Relaxed surfaces of Sr3Sn2O7 (Cmcm)

Miller indices refer to the conventional cell with roughly a = 20.6 Å, b = 5.8 Å, c = 5.7 Å. A slab's termination, or an adsorbate's site, needn't be the most stable one. Unless it was free, the lattice is the bulk crystal's, which may come from another functional.

A (100) slab (28 O, 8 Sn and 12 Sr atoms), relaxed in r2SCAN with the first 20 atoms held:
48
Lattice="5.7226 0 0 0 5.7978 0 0 0 33.7603" pbc="T T F"
O 0 0 13.476
O 2.861 0 13.476
Sn 4.292 1.456 13.768
Sn 1.431 4.342 13.768
O 0 2.899 14.01
O 2.861 2.899 14.01
Sr 1.431 1.384 15.581
Sr 4.292 4.414 15.581
O 4.292 1.139 15.791
O 1.431 4.659 15.791
O 1.431 1.76 17.969
O 4.292 4.038 17.969
Sr 4.292 1.515 18.179
Sr 1.431 4.283 18.179
O 0 0 19.751
O 2.861 0 19.751
Sn 1.431 1.443 19.992
Sn 4.292 4.355 19.992
O 0 2.899 20.284
O 2.861 2.899 20.284
O 4.292 1.105 7.72
O 1.431 4.693 7.72
Sr 1.431 1.336 7.94
Sr 4.292 4.462 7.94
O 0 2.899 9.464
O 2.861 2.899 9.464
Sn 4.292 1.459 9.717
Sn 1.431 4.338 9.717
O 0 0 10.028
O 2.861 0 10.028
O 4.292 1.841 11.745
O 1.431 3.957 11.745
Sr 1.431 1.428 11.755
Sr 4.292 4.37 11.755
O 1.431 1.058 22.015
Sr 4.292 1.471 22.005
Sr 1.431 4.327 22.005
O 4.292 4.74 22.015
O 0 2.899 23.732
O 2.861 2.899 23.732
Sn 1.431 1.439 24.044
Sn 4.292 4.358 24.044
O 0 0 24.296
O 2.861 0 24.296
Sr 4.292 1.563 25.82
Sr 1.431 4.235 25.82
O 1.431 1.794 26.04
O 4.292 4.004 26.04
